Relaxed structures: P-4m2 AlGaAs2(001) [zincblende (100)] on P4mm PbTiO3(100)

2 cells of AlGaAs2(001) on 2 of PbTiO3(100), with [110] along [011]; the film is strained by +3.4% and −2.5% in the plane and −0.4% along its normal. The learned potential PET-MAD placed the film on the substrate, for up to three pairs of terminations. DFT then relaxed up to 6 Å on each side of the interface, with the rest of the substrate held and the rest of the film rigid, and the same atoms of each slab alone.

The interface (8 Al, 16 As, 8 Ga, 30 O, 10 Pb and 10 Ti atoms), relaxed in r2SCAN+rVV10:
82
Lattice="3.8953 4.1329 0 -3.8953 4.1329 0 0 0 53.76" pbc="T T F"
O -1.95 2.581 6.839
O 1.945 2.581 6.839
Pb 0.01 3.959 6.85
Pb 0.01 8.092 6.85
Ti -1.944 2.214 8.686
Ti 1.952 2.214 8.686
O -0.002 2.579 8.718
O -1.954 4.572 8.699
O 1.941 4.572 8.699
O -0.002 6.712 8.718
O -1.951 2.558 10.691
O 1.944 2.558 10.691
Pb 0.008 4.118 10.714
Pb 0.008 8.251 10.714
Ti -1.948 2.231 12.624
Ti 1.948 2.231 12.624
O 0 2.542 12.624
O -1.948 4.576 12.624
O 1.948 4.576 12.624
O 0 6.676 12.624
Pb 0 0.016 14.572
O -1.948 2.542 14.572
O 1.948 2.542 14.572
Pb 0 4.149 14.572
Ti -1.948 2.231 16.52
Ti 1.948 2.231 16.52
O 0 2.542 16.52
O -1.948 4.576 16.52
O 1.948 4.576 16.52
O 0 6.676 16.52
Pb 0 0.016 18.467
O -1.948 2.542 18.467
O 1.948 2.542 18.467
Pb 0 4.149 18.467
Ti -1.968 2.239 20.391
Ti 1.936 2.221 20.404
O 0.003 2.545 20.41
O -1.945 4.582 20.437
O 1.949 4.595 20.393
O 0.001 6.687 20.402
O -1.921 2.471 22.358
O 1.976 2.574 22.353
Pb 0.002 4.154 22.432
Pb 3.761 4.223 22.402
Ti 1.853 2.119 24.237
Ti -2.085 2.424 24.224
O 0.059 2.46 24.248
O -1.95 4.476 24.158
O -0.008 6.626 24.26
O 1.952 4.639 24.441
Ga 2.033 4.525 26.311
As 2.028 2.26 26.971
As -1.87 2.668 26.984
Al 0.074 2.451 28.446
Al 0.085 6.577 28.449
As 0.06 0.382 29.809
As 0.079 4.513 29.815
Ga -1.88 4.516 31.263
Ga 2.018 4.517 31.277
As -1.878 2.45 32.632
As 2.018 2.45 32.632
Al 0.07 2.45 34.088
Al 0.07 6.583 34.088
As 0.072 0.383 35.451
As 0.072 4.516 35.451
Ga -1.876 4.516 36.908
Ga 2.02 4.516 36.908
As -1.878 2.45 38.281
As 2.018 2.45 38.281
Al 0.07 2.45 39.737
Al 0.07 6.583 39.737
As 0.072 0.383 41.1
As 0.072 4.516 41.1
Ga -1.876 4.516 42.557
Ga 2.02 4.516 42.557
As 2.015 2.442 43.92
As -1.879 2.459 43.92
Al 0.068 2.453 45.394
Al 0.071 6.585 45.393
As -0.256 0.387 46.833
As 0.394 4.519 46.839
Ga -1.879 4.522 46.933

The strained slab of P-4m2 AlGaAs2(001) [zincblende (100)] alone (8 Al, 16 As and 8 Ga atoms), relaxed in r2SCAN+rVV10:
32
Lattice="3.8953 4.1329 0 -3.8953 4.1329 0 0 0 33.6" pbc="T T F"
Ga 2.014 4.516 6.734
As 2.014 2.224 6.777
As -1.881 2.675 6.776
Al 0.066 2.449 8.319
Al 0.067 6.582 8.319
As 0.07 0.383 9.7
As 0.064 4.516 9.7
Ga -1.881 4.516 11.161
Ga 2.015 4.516 11.156
As -1.881 2.45 12.522
As 2.015 2.45 12.522
Al 0.067 2.45 13.978
Al 0.067 6.582 13.978
As 0.069 0.383 15.341
As 0.069 4.516 15.341
Ga -1.878 4.516 16.799
Ga 2.017 4.516 16.799
As -1.881 2.45 18.171
As 2.015 2.45 18.171
Al 0.067 2.45 19.627
Al 0.067 6.582 19.627
As 0.069 0.383 20.99
As 0.069 4.516 20.99
Ga -1.878 4.516 22.447
Ga 2.017 4.516 22.447
As 2.013 2.442 23.81
As -1.882 2.459 23.81
Al 0.066 2.453 25.284
Al 0.068 6.585 25.283
As -0.258 0.386 26.723
As 0.391 4.519 26.729
Ga -1.882 4.521 26.823

The interface (8 Al, 16 As, 8 Ga, 30 O, 10 Pb and 10 Ti atoms), relaxed in r2SCAN+rVV10:
82
Lattice="3.8953 4.1329 0 -3.8953 4.1329 0 0 0 53.76" pbc="T T F"
O 0.003 2.51 6.743
O 0.003 6.643 6.743
Ti -1.95 2.236 6.932
Ti 1.945 2.236 6.932
O -1.947 4.601 6.854
O 1.948 4.601 6.854
Pb 0 0.076 8.597
Pb 0 4.209 8.597
O -1.948 2.512 8.742
O 1.948 2.512 8.742
Ti -1.954 2.227 10.727
Ti 1.941 2.227 10.727
O 0.001 2.549 10.705
O -1.949 4.594 10.707
O 1.946 4.594 10.707
O 0.001 6.682 10.705
Pb 0 0.016 12.641
O -1.948 2.542 12.641
O 1.948 2.542 12.641
Pb 0 4.149 12.641
Ti -1.948 2.231 14.588
Ti 1.948 2.231 14.588
O 0 2.542 14.588
O -1.948 4.576 14.588
O 1.948 4.576 14.588
O 0 6.676 14.588
Pb 0 0.016 16.536
O -1.948 2.542 16.536
O 1.948 2.542 16.536
Pb 0 4.149 16.536
Ti -1.948 2.231 18.484
Ti 1.948 2.231 18.484
O 0 2.542 18.484
O -1.948 4.576 18.484
O 1.948 4.576 18.484
O 0 6.676 18.484
O -1.937 2.54 20.432
O 1.929 2.564 20.416
Pb 0.041 4.135 20.414
Pb 3.883 4.138 20.403
O 0.006 6.737 22.322
Ti 1.976 2.179 22.406
Ti -1.925 2.292 22.369
O -0.019 2.494 22.423
O -1.917 4.511 22.447
O 1.865 4.63 22.379
O 2.012 2.629 24.177
Pb -0.002 8.259 24.249
Pb 0.298 4.2 24.292
O -2.167 2.392 24.43
Ga -1.927 2.399 26.326
As -1.896 4.671 27.008
As 2.002 4.287 27.066
Al 0.078 0.329 28.545
Al 0.027 4.463 28.543
As 0.049 2.396 29.903
As 0.047 6.529 29.904
Ga -1.9 2.396 31.36
Ga 1.996 2.401 31.36
As -1.9 4.465 32.725
As 1.995 4.465 32.725
Al 0.048 0.332 34.181
Al 0.048 4.465 34.181
As 0.05 2.398 35.544
As 0.05 6.531 35.544
Ga -1.898 2.398 37.002
Ga 1.998 2.398 37.002
As -1.9 4.465 38.374
As 1.995 4.465 38.374
Al 0.048 0.332 39.83
Al 0.048 4.465 39.83
As 0.05 2.398 41.193
As 0.05 6.531 41.193
Ga -1.898 2.398 42.65
Ga 1.998 2.398 42.65
As -1.901 4.474 44.013
As 1.993 4.457 44.013
Al 0.048 0.334 45.486
Al 0.046 4.468 45.487
As -0.278 2.402 46.925
As 0.372 6.535 46.931
Ga 1.994 2.404 47.026
